Relaxed crystal structures

Cs2PtPo2 (Immm), relaxed in r2SCAN+rVV10:
{"group": "Immm", "cell": {"a": 4.123, "b": 8.446, "c": 11.445}, "sites": [["Cs", "4i", 0, 0, 0.294], ["Pt", "2b", 0, 0.5, 0.5], ["Po", "4g", 0, 0.2146, 0]]}

K2PtO2 (Immm), relaxed in r2SCAN+rVV10:
{"group": "Immm", "cell": {"a": 3.181, "b": 5.944, "c": 8.498}, "sites": [["K", "4i", 0, 0, 0.3245], ["Pt", "2b", 0, 0.5, 0.5], ["O", "4g", 0, 0.2196, 0]]}

Cs2PtN2 (Immm), relaxed in r2SCAN+rVV10:
{"group": "Immm", "cell": {"a": 5.685, "b": 5.928, "c": 8.225}, "sites": [["Cs", "4i", 0, 0, 0.2558], ["Pt", "2b", 0, 0.5, 0.5], ["N", "4g", 0, 0.4066, 0]]}

Na2PtO2 (Immm), relaxed in r2SCAN+rVV10:
{"group": "Immm", "cell": {"a": 3.072, "b": 5.579, "c": 7.526}, "sites": [["Na", "4i", 0, 0, 0.3275], ["Pt", "2b", 0, 0.5, 0.5], ["O", "4g", 0, 0.2411, 0]]}

Rb2PtN2 (Immm), relaxed in r2SCAN+rVV10:
{"group": "Immm", "cell": {"a": 5.54, "b": 5.73, "c": 7.858}, "sites": [["Rb", "4i", 0, 0, 0.2537], ["Pt", "2b", 0, 0.5, 0.5], ["N", "4g", 0, 0.4033, 0]]}
